Relaxed structures from a DFT study of Ti on Si's site next to interstitial H in Si3N4 (P63/m)

They can include metastable forms, forms that only their symmetry keeps from distorting, and reference structures, such as a clean host or a free molecule. Many lattices were held, and may come from another functional. Learned potentials proposed many of the starting structures, and made any amorphous part.

A supercell with the defect (1 H, 96 N, 71 Si and 1 Ti atoms, charge -1), relaxed in r2SCAN:
169
Lattice="0 -13.173 0 11.4082 -6.5865 0 -3.8027 6.5865 11.6245" pbc="T T T"
Si 11.165 -17.044 0.726
N 8.626 -15.349 0.719
Si 5.452 -14.705 0.723
Si 10.011 -14.302 0.715
Ti 2.554 -14.099 0.728
N 5.208 -12.977 0.727
H 3.009 -12.429 0.729
N 8.99 -11.185 0.722
N 1.317 -11.144 0.728
Si 7.403 -10.493 0.726
N 7.616 -8.779 0.731
N -0.018 -8.744 0.722
N 4.825 -8.74 0.733
Si 1.584 -8.094 0.728
Si 9.214 -8.105 0.728
Si 6.236 -7.74 0.737
N 1.405 -6.368 0.727
N 9.028 -6.379 0.726
N 5.182 -4.67 0.729
Si 3.612 -3.927 0.727
N 3.92 -2.256 0.724
N 0.99 -2.15 0.728
Si 2.228 -11.663 2.142
N 10.37 -17.558 2.186
Si 7.828 -15.857 2.177
N 6.26 -15.132 2.192
N 9.976 -13.36 2.167
Si 5.181 -12.005 2.185
Si 9.823 -11.633 2.178
N 6.597 -11.001 2.176
N 3.823 -10.945 2.203
Si 4.014 -9.243 2.184
N 10.035 -8.554 2.191
N 2.43 -8.535 2.177
N 6.216 -6.798 2.193
Si 1.383 -5.422 2.181
Si 8.993 -5.431 2.181
Si 6.018 -5.079 2.182
N 0.006 -4.383 2.188
N 2.793 -4.415 2.181
N 7.606 -4.397 2.176
Si 0.228 -2.656 2.178
N 2.326 -13.324 2.458
N 8.629 -15.355 3.626
Si 5.391 -14.689 3.632
Si 10.019 -14.321 3.607
N 5.224 -12.964 3.634
N 8.982 -11.191 3.631
N 1.388 -11.138 3.638
Si -0.2 -10.487 3.631
Si 7.396 -10.498 3.633
N -0.009 -8.765 3.619
N 7.607 -8.783 3.641
N 4.821 -8.747 3.639
Si 1.588 -8.104 3.629
Si 9.202 -8.109 3.639
Si 6.229 -7.743 3.642
N 1.406 -6.377 3.632
N 9.02 -6.383 3.634
N 5.177 -4.623 3.63
Si 3.592 -3.913 3.635
N 1.013 -2.22 3.675
N 3.803 -2.2 3.668
Si 2.395 -1.182 3.748
Si 5.18 -12.017 5.086
Si 2.199 -11.652 5.077
N 3.8 -10.98 5.092
N 6.584 -10.994 5.085
Si 4.008 -9.264 5.082
N 2.429 -8.547 5.082
N -1.429 -6.79 5.051
N 6.198 -6.791 5.091
Si 1.377 -5.436 5.088
Si 8.99 -5.431 5.083
Si -1.602 -5.068 5.087
Si 6.011 -5.068 5.084
N -0.01 -4.407 5.107
N 2.782 -4.419 5.088
N 7.603 -4.396 5.074
Si 0.199 -2.694 5.111
Si 7.81 -2.681 5.071
N -1.379 -1.974 5.098
N 6.227 -1.973 5.084
N -1.018 2.176 5.084
N 2.375 -0.207 5.174
N 8.619 -15.366 6.518
N 5.217 -12.968 6.539
N 1.376 -11.194 6.548
N 8.974 -11.195 6.535
Si -0.209 -10.501 6.536
Si 7.393 -10.496 6.54
N -0.006 -8.783 6.514
N 4.819 -8.764 6.534
N 7.601 -8.779 6.544
Si 1.588 -8.109 6.533
Si 9.194 -8.106 6.547
Si -1.394 -7.748 6.485
Si 6.219 -7.742 6.539
N 1.409 -6.385 6.54
N 9.015 -6.382 6.536
N 5.171 -4.616 6.533
Si 3.585 -3.913 6.54
Si 5.388 -1.521 6.536
N 1.013 -2.193 6.565
N 3.795 -2.197 6.557
Si 2.408 -1.16 6.591
N -1.429 -6.795 7.904
Si 5.189 -12.016 7.992
N 3.804 -10.979 7.994
N 6.585 -10.99 7.992
Si 4.012 -9.263 7.986
N 2.429 -8.557 7.985
N 6.181 -6.79 7.987
Si 1.373 -5.434 7.993
Si -1.609 -5.069 8.004
Si 6.006 -5.068 7.984
N -0.008 -4.399 8
N 2.78 -4.415 7.994
N 7.597 -4.406 7.969
Si 0.201 -2.684 8.013
Si 7.804 -2.692 7.971
N -1.376 -1.961 7.999
N 6.225 -1.976 7.983
N 2.393 -0.202 8.026
Si -2.422 1.153 7.99
Si 2.21 1.522 7.997
N -1.017 2.168 7.989
Si -1.405 -7.768 9.331
Si 7.404 -10.484 9.445
N 0.002 -8.787 9.405
N 4.827 -8.764 9.433
N 7.597 -8.762 9.447
Si 1.591 -8.104 9.438
Si 6.217 -7.731 9.441
N 1.42 -6.38 9.444
N -2.419 -4.554 9.443
N 5.179 -4.608 9.437
Si 3.592 -3.914 9.444
N 3.803 -2.199 9.448
Si 5.397 -1.522 9.442
N -2.397 0.211 9.445
N 5.219 0.204 9.442
Si -0.208 2.673 9.443
N -2.789 4.368 9.406
N 1.017 -2.164 9.454
Si -2.215 -1.516 9.451
Si 2.424 -1.158 9.464
N 1.378 1.969 9.453
N -1.473 -6.737 10.621
Si 5.192 -12.017 10.895
N 3.805 -10.982 10.896
N 6.567 -10.969 10.89
Si 4.027 -9.269 10.885
N 2.459 -8.545 10.878
N 6.175 -6.774 10.887
Si 1.377 -5.42 10.893
Si -1.576 -5.076 10.937
Si 6.021 -5.047 10.891
N 0.019 -4.36 10.883
N 2.794 -4.416 10.901
N 7.611 -4.382 10.889
Si 0.21 -2.658 10.908
Si 7.833 -2.655 10.903
N 6.232 -1.968 10.889
N -1.373 -1.949 10.905
N 2.414 -0.21 10.908
Si -2.42 1.166 10.897
Si 2.217 1.509 10.901
N -1.009 2.172 10.897
